Relaxed structures: I4/mmm SnF4(001) on P63/mmc MoSe2(0001)

3 cells of SnF4(001) on 5 of MoSe2(0001), with [110] along [1-100]; the film is strained by −0.3% and −4.0% in the plane and +0.4% along its normal. The learned potential PET-MAD placed the film on the substrate, for up to three pairs of terminations. DFT then relaxed up to 6 Å on each side of the interface, with the rest of the substrate held and the rest of the film rigid, and the same atoms of each slab alone.

The interface (60 F, 20 Mo, 40 Se and 15 Sn atoms), relaxed in r2SCAN+rVV10:
135
Lattice="0 5.733 0 -8.2749 -2.8665 0 0 0 60.48" pbc="T T F"
Se -6.615 -1.911 7.858
Se -8.27 0.955 7.858
Se -4.96 0.955 7.858
Se -1.65 0.955 7.858
Se -3.305 3.822 7.858
Mo -8.272 -0.956 9.512
Mo -4.962 -0.956 9.512
Mo -6.617 1.91 9.512
Mo -3.307 1.91 9.512
Mo -1.652 4.777 9.512
Se -6.617 -1.912 11.161
Se -8.273 0.954 11.161
Se -4.963 0.954 11.161
Se -1.653 0.954 11.161
Se -3.308 3.821 11.161
Se -4.965 -0.956 14.446
Se -6.62 1.911 14.446
Se -3.31 1.911 14.446
Se 0 1.911 14.446
Se -1.655 4.777 14.446
Mo -6.62 -1.911 16.105
Mo -4.965 0.956 16.105
Mo -1.655 0.956 16.105
Mo -3.31 3.822 16.105
Mo 0 3.822 16.105
Se -4.965 -0.956 17.765
Se -6.62 1.911 17.765
Se -3.31 1.911 17.765
Se 0 1.911 17.765
Se -1.655 4.777 17.765
Se -6.62 -1.911 21.009
Se -4.965 0.956 21.009
Se -1.655 0.956 21.009
Se -3.31 3.822 21.009
Se 0 3.822 21.009
Mo -4.965 -0.956 22.668
Mo -6.62 1.911 22.668
Mo -3.31 1.911 22.668
Mo 0 1.911 22.668
Mo -1.655 4.777 22.668
Se -6.62 -1.911 24.328
Se -4.965 0.956 24.328
Se -1.655 0.956 24.328
Se -3.31 3.822 24.328
Se 0 3.822 24.328
Se -6.627 -0.001 27.576
Se -3.321 -0.005 27.578
Se -0.009 0 27.577
Se -4.973 2.86 27.578
Se -1.665 2.866 27.576
Mo -4.976 -0.962 29.23
Mo -6.63 1.909 29.229
Mo -3.317 1.905 29.23
Mo -0.009 1.915 29.226
Mo -1.664 4.777 29.228
Se -6.629 -0.001 30.883
Se -3.324 -0.011 30.883
Se -0.009 0.009 30.88
Se -4.97 2.855 30.883
Se -1.663 2.868 30.882
F -5.429 -1.361 33.534
F -8.187 1.298 33.534
F -2.667 1.467 33.533
F -3.93 -0.125 35.347
F -1.221 0.06 35.294
F -4.162 2.744 35.326
F -6.846 2.897 35.283
Sn -5.424 -1.445 35.42
F -6.759 0.036 35.407
Sn -8.187 1.425 35.419
Sn -2.672 1.422 35.421
F -1.369 2.932 35.394
F -5.427 -1.47 37.311
F -8.169 -1.42 37.323
F -5.41 1.412 37.324
F -2.675 1.409 37.311
F -8.189 1.467 37.31
F -2.655 4.284 37.325
Sn -8.173 -1.441 39.228
F -6.796 -0.006 39.226
F -4.039 -0.011 39.225
F -1.279 -0.006 39.226
Sn -5.415 1.426 39.228
F -6.797 2.856 39.225
F -4.037 2.86 39.226
F -1.28 2.856 39.225
Sn -2.656 4.292 39.228
F -8.175 -1.441 41.134
F -5.415 -1.443 41.141
F -8.174 1.423 41.141
F -5.417 1.426 41.134
F -2.657 1.423 41.141
F -2.658 4.292 41.134
Sn -5.415 -1.441 43.047
F -6.797 -0.01 43.044
F -4.037 -0.006 43.045
F -1.28 -0.01 43.044
Sn -8.173 1.426 43.047
Sn -2.656 1.426 43.047
F -6.796 2.86 43.045
F -4.039 2.856 43.044
F -1.279 2.86 43.045
F -8.174 -1.443 44.959
F -5.417 -1.441 44.953
F -8.175 1.426 44.953
F -5.415 1.423 44.959
F -2.658 1.426 44.953
F -2.657 4.29 44.959
Sn -8.173 -1.441 46.866
F -6.796 -0.006 46.864
F -4.039 -0.011 46.863
F -1.279 -0.006 46.864
Sn -5.415 1.426 46.866
F -6.797 2.856 46.863
F -4.037 2.86 46.864
F -1.28 2.856 46.863
Sn -2.656 4.292 46.866
F -8.177 -1.446 48.764
F -5.418 1.421 48.764
F -2.66 4.287 48.764
F -5.422 -1.449 48.881
F -8.18 1.417 48.881
F -2.663 1.417 48.881
Sn -5.417 -1.448 50.778
F -6.791 -0.008 50.794
F -4.035 -0.016 50.795
F -1.274 -0.008 50.794
Sn -8.175 1.419 50.778
Sn -2.659 1.419 50.778
F -6.794 2.85 50.795
F -1.277 2.85 50.795
F -4.033 2.858 50.794
F -5.424 -1.445 52.659
F -8.182 1.421 52.659
F -2.666 1.421 52.659

The strained slab of I4/mmm SnF4(001) alone (60 F and 15 Sn atoms), relaxed in r2SCAN+rVV10:
75
Lattice="0 5.733 0 -8.2749 -2.8665 0 0 0 33.6" pbc="T T F"
F -5.42 -1.463 7.22
F -8.188 1.387 7.235
F -2.647 1.486 7.241
Sn -5.422 -1.439 9.095
F -3.938 -0.115 9.052
F -1.319 -0.051 9.077
F -6.643 0.145 9.068
Sn -8.168 1.429 9.109
Sn -2.663 1.42 9.114
F -4.152 2.749 9.095
F -1.23 2.811 9.125
F -6.942 3.008 9.062
F -5.424 -1.434 10.989
F -8.158 1.432 11.003
F -2.671 1.412 11.008
F -8.178 -1.429 11.108
F -5.416 1.432 11.109
F -2.658 4.27 11.107
Sn -8.174 -1.441 13.002
F -6.797 -0.007 13
F -4.04 -0.011 12.999
F -1.28 -0.007 13
Sn -5.415 1.425 13.002
F -6.798 2.856 12.999
F -4.038 2.86 13
F -1.281 2.856 12.999
Sn -2.657 4.292 13.002
F -8.176 -1.441 14.908
F -5.416 -1.444 14.914
F -8.174 1.423 14.914
F -5.418 1.425 14.908
F -2.658 1.423 14.914
F -2.659 4.292 14.908
Sn -5.415 -1.441 16.821
F -6.798 -0.011 16.818
F -4.038 -0.007 16.819
F -1.281 -0.011 16.818
Sn -8.174 1.425 16.821
Sn -2.657 1.425 16.821
F -6.797 2.86 16.819
F -4.04 2.856 16.818
F -1.28 2.86 16.819
F -8.174 -1.444 18.733
F -5.418 -1.441 18.727
F -8.176 1.425 18.727
F -5.416 1.423 18.733
F -2.659 1.425 18.727
F -2.658 4.289 18.733
Sn -8.174 -1.441 20.64
F -6.797 -0.007 20.638
F -4.04 -0.011 20.637
F -1.28 -0.007 20.638
Sn -5.415 1.425 20.64
F -6.798 2.856 20.637
F -4.038 2.86 20.638
F -1.281 2.856 20.637
Sn -2.657 4.292 20.64
F -8.178 -1.446 22.538
F -5.419 1.421 22.538
F -2.661 4.287 22.538
F -5.423 -1.45 22.655
F -8.181 1.417 22.655
F -2.664 1.417 22.655
Sn -5.418 -1.448 24.552
F -6.792 -0.008 24.568
F -4.036 -0.017 24.569
F -1.275 -0.008 24.568
Sn -8.176 1.419 24.552
Sn -2.66 1.418 24.552
F -6.795 2.85 24.569
F -1.278 2.85 24.569
F -4.034 2.858 24.568
F -5.425 -1.445 26.433
F -8.183 1.421 26.433
F -2.667 1.421 26.433
